Relaxed point defects in LaPt3Be2 (Cmmm)

Each is one defect in a periodic cell, named by the atoms that it adds and removes. Nearby atoms may have rearranged, and its site needn't be the most stable one. Unless it was free, the lattice is the bulk crystal's, which may come from another functional.

One Pt vacancy (Be16La8Pt23), relaxed in r2SCAN:
47
Lattice="-10.1402 0 0 -7.6051 5.0088 -7.7264 -15.2103 0 -15.4529" pbc="T T T"
Pt -20.28 2.994 -19.482
Pt -25.331 3.02 -19.298
Be -19.033 2.627 -17.45
Be -26.618 2.504 -17.385
Be -21.548 2.504 -17.385
Be -24.063 2.382 -17.319
Pt -17.765 1.988 -15.471
Pt -20.28 3.042 -15.523
Pt -15.227 3.027 -15.467
La -15.221 0 -15.408
Pt -22.816 2.015 -15.287
Pt -17.745 0 -13.521
Be -18.98 2.485 -13.523
Be -16.511 2.485 -13.52
Be -21.455 2.745 -13.532
Be -14.036 2.745 -13.511
Pt -12.675 2.015 -11.755
La -20.27 0 -11.635
La -15.201 0 -11.589
Pt -17.726 1.988 -11.572
Pt -20.264 3.027 -11.575
Pt -15.211 3.042 -11.519
Pt -12.618 0 -9.782
Pt -17.808 0 -9.676
Be -11.428 2.382 -9.724
Be -19.013 2.504 -9.658
Be -13.943 2.504 -9.658
Be -16.458 2.627 -9.593
La -15.231 0 -7.779
Pt -12.675 1.966 -7.797
La -10.133 0 -7.749
Pt -7.622 1.982 -7.741
Pt -10.16 3.02 -7.744
Pt -15.211 2.994 -7.561
Pt -12.723 0 -5.823
Pt -7.557 0 -5.767
Be -13.85 2.264 -5.806
Be -6.431 2.264 -5.784
Be -11.375 2.524 -5.796
Be -8.905 2.524 -5.793
La -10.147 0 -3.84
La -5.049 0 -3.811
Pt -12.659 1.982 -3.849
Pt -7.606 1.966 -3.793
Pt -2.472 0 -1.914
Pt -7.663 0 -1.808
La -5.079 0 0
